Relaxed structures: Cmcm FeAl6(100) on I4/mmm Ba2SnO4(001)

2 cells of FeAl6(100) on 6 of Ba2SnO4(001), with [001] along [010]; the film is strained by −2.7% and −4.4% in the plane and +1.9% along its normal. The learned potential PET-MAD placed the film on the substrate, for up to three pairs of terminations. DFT then relaxed up to 6 Å on each side of the interface, with the rest of the substrate held and the rest of the film rigid, and the same atoms of each slab alone.

The interface (96 Al, 36 Ba, 16 Fe, 72 O and 18 Sn atoms), relaxed in r2SCAN+rVV10:
238
Lattice="8.2876 0 0 0 12.4314 0 0 0 48" pbc="T T F"
O 4.139 0.004 7.183
O 8.283 0.004 7.183
O 4.139 4.147 7.183
O 8.283 4.147 7.183
O 4.139 8.291 7.183
O 8.283 8.291 7.183
Ba 2.072 2.072 7.28
Ba 6.216 2.072 7.28
Ba 2.072 6.216 7.28
Ba 6.216 6.216 7.28
Ba 2.072 10.36 7.28
Ba 6.216 10.36 7.28
O 2.069 0.001 9.224
Sn 4.14 0.001 9.222
O 6.213 0.001 9.224
Sn 8.284 0.001 9.222
O 4.142 2.074 9.225
O 8.286 2.074 9.225
O 2.069 4.144 9.224
Sn 4.14 4.145 9.222
O 6.213 4.144 9.224
Sn 8.284 4.145 9.222
O 4.142 6.217 9.225
O 8.286 6.217 9.225
O 2.069 8.288 9.224
Sn 4.14 8.289 9.222
O 6.213 8.288 9.224
Sn 8.284 8.289 9.222
O 4.142 10.361 9.225
O 8.286 10.361 9.225
Ba 2.067 2.071 11.167
Ba 6.211 2.071 11.167
Ba 2.067 6.215 11.167
Ba 6.211 6.215 11.167
Ba 2.067 10.359 11.167
Ba 6.211 10.359 11.167
O -0.001 0.005 11.291
O 4.143 0.005 11.291
O -0.001 4.149 11.291
O 4.143 4.149 11.291
O -0.001 8.293 11.291
O 4.143 8.293 11.291
O 2.072 2.072 13.787
O 6.216 2.072 13.787
O 2.072 6.216 13.787
O 6.216 6.216 13.787
O 2.072 10.36 13.787
O 6.216 10.36 13.787
Ba 0 0 13.912
Ba 4.144 0 13.912
Ba 0 4.144 13.912
Ba 4.144 4.144 13.912
Ba 0 8.288 13.912
Ba 4.144 8.288 13.912
O 2.072 0 15.858
O 6.216 0 15.858
O 0 2.072 15.858
Sn 2.072 2.072 15.858
O 4.144 2.072 15.858
Sn 6.216 2.072 15.858
O 2.072 4.144 15.858
O 6.216 4.144 15.858
O 0 6.216 15.858
Sn 2.072 6.216 15.858
O 4.144 6.216 15.858
Sn 6.216 6.216 15.858
O 2.072 8.288 15.858
O 6.216 8.288 15.858
O 0 10.36 15.858
Sn 2.072 10.36 15.858
O 4.144 10.36 15.858
Sn 6.216 10.36 15.858
Ba 0 0 17.805
Ba 4.144 0 17.805
Ba 0 4.144 17.805
Ba 4.144 4.144 17.805
Ba 0 8.288 17.805
Ba 4.144 8.288 17.805
O 2.072 2.072 17.929
O 6.216 2.072 17.929
O 2.072 6.216 17.929
O 6.216 6.216 17.929
O 2.072 10.36 17.929
O 6.216 10.36 17.929
O 0.049 4.017 20.405
O 4.078 4.12 20.404
O 8.222 8.309 20.404
O 4.193 8.412 20.405
O 0.053 0.071 20.514
Ba 2.058 6.199 20.524
Ba 6.202 6.23 20.524
O 4.196 12.358 20.514
Ba 2.077 2.035 20.593
Ba 6.244 2.018 20.555
Ba 2.1 10.411 20.555
Ba 6.221 10.394 20.593
O 6.232 4.128 22.345
O 2.088 8.3 22.345
Sn 4.128 4.154 22.432
O 8.28 6.174 22.381
O 4.136 6.255 22.38
Sn 8.272 8.275 22.433
O 4.13 2.034 22.494
O 2.032 4.134 22.536
Sn 8.28 4.12 22.465
Sn 4.136 8.308 22.465
O 6.176 8.295 22.536
O 8.274 10.395 22.494
Sn 0.054 0.013 22.608
O 6.274 0.019 22.63
O 2.13 12.41 22.63
Sn 4.197 12.416 22.608
O 0.041 2.062 22.678
O 4.184 10.367 22.678
Ba 6.117 2.231 24.36
O 4.204 4.191 24.407
Ba 2.08 6.183 24.386
Ba 6.224 6.246 24.386
O 0.059 8.238 24.408
Ba 1.973 10.198 24.36
O 8.085 4.213 24.63
O 3.941 8.216 24.631
Ba 2.189 2.139 24.655
Ba 6.332 10.29 24.655
O 4.359 0.105 24.796
O 0.215 12.324 24.796
Al 8.021 4.15 26.501
Al 3.877 8.28 26.501
Al 4.58 0.08 26.663
Al 0.436 12.35 26.663
Al 6.838 1.716 27.305
Al 2.211 4.507 27.313
Al 4.602 5.703 27.263
Al 0.458 6.727 27.263
Al 6.355 7.923 27.313
Al 2.695 10.714 27.305
Al 3.804 2.441 27.931
Al 7.947 9.989 27.931
Fe 2.667 0.386 28.25
Al 1.138 2.232 28.204
Al 5.282 10.198 28.204
Fe 6.811 12.044 28.25
Al 5.987 3.786 28.359
Fe 6.831 5.886 28.374
Fe 2.687 6.544 28.373
Al 1.842 8.644 28.358
Al 4.79 0.244 29.429
Al 0.646 12.187 29.429
Al 0.662 5.88 29.596
Al 4.806 6.552 29.596
Al 7.036 1.68 29.801
Al 2.912 4.46 29.76
Al 7.056 7.971 29.76
Al 2.892 10.75 29.801
Al 2.589 1.342 30.552
Al 6.733 11.088 30.552
Al 4.81 2.922 30.691
Al 0.65 3.276 30.681
Al 6.756 4.928 30.681
Al 2.611 7.503 30.68
Al 4.794 9.154 30.68
Al 0.666 9.508 30.692
Al 8.282 0.965 32.018
Al 4.139 5.241 32.017
Al 8.283 7.19 32.017
Al 4.138 11.466 32.019
Al 5.709 0.886 32.067
Fe 6.916 2.89 32.081
Fe 2.775 3.303 32.075
Al 1.566 5.303 32.088
Al 5.711 7.127 32.088
Fe 6.919 9.128 32.076
Fe 2.772 9.541 32.079
Al 1.564 11.543 32.067
Al 2.797 1.273 33.41
Al 0.725 3.104 33.388
Al 4.866 3.108 33.383
Al 6.936 4.943 33.413
Al 2.797 7.489 33.41
Al 0.725 9.319 33.388
Al 4.866 9.323 33.383
Al 6.936 11.159 33.413
Al 0.723 -0.001 34.483
Al 4.866 0.001 34.486
Al 6.939 1.833 34.456
Al 2.798 4.384 34.455
Al 0.723 6.215 34.483
Al 4.866 6.217 34.486
Al 6.939 8.049 34.456
Al 2.798 10.6 34.455
Fe 2.791 0.209 35.813
Al 1.517 2.17 35.814
Al 4.067 2.182 35.813
Al 5.669 4.038 35.812
Al 8.215 4.044 35.811
Fe 6.942 6.007 35.814
Fe 2.791 6.424 35.813
Al 1.517 8.386 35.814
Al 4.067 8.398 35.813
Al 5.669 10.253 35.812
Al 8.215 10.26 35.811
Fe 6.942 12.223 35.814
Al 4.866 0 37.153
Al 6.94 1.8 37.199
Al 2.797 4.414 37.199
Al 0.726 6.211 37.159
Al 4.866 6.216 37.153
Al 6.94 8.016 37.199
Al 2.797 10.63 37.199
Al 0.726 12.427 37.159
Al 2.797 1.307 38.15
Al 6.938 4.909 38.145
Al 2.797 7.523 38.15
Al 6.938 11.124 38.145
Al 0.725 3.112 38.242
Al 4.865 3.108 38.241
Al 0.725 9.328 38.242
Al 4.865 9.323 38.241
Fe 6.939 2.851 39.441
Fe 6.939 9.067 39.441
Fe 2.795 3.364 39.453
Fe 2.795 9.58 39.453
Al 5.693 0.893 39.778
Al 8.186 0.895 39.772
Al 1.552 5.324 39.79
Al 4.043 5.322 39.779
Al 5.693 7.108 39.778
Al 8.186 7.11 39.772
Al 1.552 11.54 39.79
Al 4.043 11.538 39.779
Al 2.798 1.321 40.778
Al 0.719 3.107 40.843
Al 4.87 3.109 40.842
Al 6.941 4.897 40.775
Al 2.798 7.537 40.778
Al 0.719 9.322 40.843
Al 4.87 9.324 40.842
Al 6.941 11.113 40.775

The strained slab of Cmcm FeAl6(100) alone (96 Al and 16 Fe atoms), relaxed in r2SCAN+rVV10:
112
Lattice="8.2876 0 0 0 12.4314 0 0 0 26.88" pbc="T T F"
Al 5.112 0.204 6.529
Al 7.383 1.726 6.525
Al 3.217 4.487 6.531
Al 0.964 6.044 6.533
Al 5.107 6.391 6.531
Al 7.359 7.949 6.532
Al 3.24 10.71 6.525
Al 0.969 12.232 6.531
Al 1.884 2.237 6.838
Al 6.027 10.201 6.831
Al 6.03 3.962 6.881
Al 1.886 8.475 6.891
Fe 2.992 0.322 7.826
Al 4.263 2.327 7.846
Al 0.146 3.898 7.835
Fe 7.136 5.897 7.825
Fe 2.992 6.538 7.826
Al 4.293 8.537 7.834
Al 0.116 10.109 7.846
Fe 7.136 12.114 7.826
Al 0.874 0.275 9.035
Al 5.019 5.949 9.042
Al 0.875 6.484 9.044
Al 5.018 12.16 9.034
Al 6.909 1.8 9.141
Al 2.767 4.424 9.149
Al 2.765 10.635 9.141
Al 6.911 8.01 9.15
Al 3.055 1.323 10.105
Al 7.2 4.889 10.1
Al 3.058 7.546 10.098
Al 7.198 11.112 10.106
Al 0.86 2.926 10.2
Al 5.005 3.294 10.201
Al 0.86 9.141 10.201
Al 5.005 9.509 10.199
Al 5.678 0.972 11.475
Al 1.531 5.245 11.479
Al 5.676 7.188 11.479
Al 1.532 11.46 11.475
Al 8.226 0.889 11.551
Fe 7.029 2.902 11.564
Fe 2.884 3.317 11.563
Al 4.08 5.331 11.553
Al 8.224 7.104 11.554
Fe 7.028 9.118 11.564
Fe 2.885 9.533 11.563
Al 4.082 11.546 11.551
Al 2.863 1.275 12.892
Al 0.791 3.105 12.87
Al 4.932 3.109 12.866
Al 7.003 4.945 12.896
Al 2.863 7.49 12.892
Al 0.791 9.321 12.87
Al 4.932 9.325 12.866
Al 7.003 11.161 12.896
Al 7.005 1.835 13.938
Al 2.864 4.386 13.937
Al 7.005 8.051 13.938
Al 2.864 10.602 13.937
Al 0.789 0.001 13.965
Al 4.932 0.003 13.968
Al 0.789 6.217 13.965
Al 4.932 6.219 13.968
Fe 2.857 0.21 15.295
Al 1.583 2.172 15.296
Al 4.133 2.184 15.295
Al 5.736 4.04 15.294
Al 8.281 4.046 15.293
Fe 7.008 6.009 15.296
Fe 2.857 6.426 15.295
Al 1.583 8.388 15.296
Al 4.133 8.399 15.295
Al 5.736 10.255 15.294
Al 8.281 10.261 15.293
Fe 7.008 12.224 15.296
Al 4.932 0.002 16.635
Al 0.792 6.213 16.641
Al 4.932 6.218 16.635
Al 0.792 12.429 16.641
Al 7.006 1.802 16.681
Al 2.863 4.416 16.681
Al 7.006 8.018 16.681
Al 2.863 10.632 16.681
Al 2.863 1.309 17.632
Al 7.005 4.91 17.627
Al 2.863 7.525 17.632
Al 7.005 11.126 17.627
Al 0.791 3.114 17.724
Al 4.931 3.109 17.723
Al 0.791 9.33 17.724
Al 4.931 9.325 17.723
Fe 7.006 2.853 18.923
Fe 2.861 3.366 18.935
Fe 7.006 9.069 18.923
Fe 2.861 9.582 18.935
Al 5.76 0.894 19.26
Al 8.252 0.896 19.254
Al 1.619 5.326 19.272
Al 4.109 5.324 19.261
Al 5.76 7.11 19.26
Al 8.252 7.112 19.254
Al 1.619 11.542 19.272
Al 4.109 11.54 19.261
Al 2.864 1.323 20.261
Al 0.785 3.109 20.325
Al 4.936 3.11 20.324
Al 7.007 4.899 20.257
Al 2.864 7.539 20.261
Al 0.785 9.324 20.325
Al 4.936 9.326 20.324
Al 7.007 11.115 20.257
